Relaxed surfaces of Sr2RuO4 (I4/mmm)

Miller indices refer to the conventional cell with roughly a = 3.9 Å, c = 12.7 Å. A slab's termination, or an adsorbate's site, needn't be the most stable one. Unless it was free, the lattice is the bulk crystal's, which may come from another functional.

A (001) slab (8 O, 2 Ru and 4 Sr atoms, net moment 4 μB), relaxed in r2SCAN:
14
Lattice="3.8901 0 0 0 3.8901 0 0 0 25.8535" pbc="T T F"
O 0 0 7.714
Sr 1.945 1.945 7.937
Ru 0 0 9.74
O 1.945 0 9.737
O 0 1.945 9.737
Sr 1.945 1.945 11.613
O 0 0 11.807
O 1.945 1.945 14.046
Sr 0 0 14.241
O 1.945 0 16.117
O 0 1.945 16.117
Ru 1.945 1.945 16.113
Sr 0 0 17.917
O 1.945 1.945 18.139
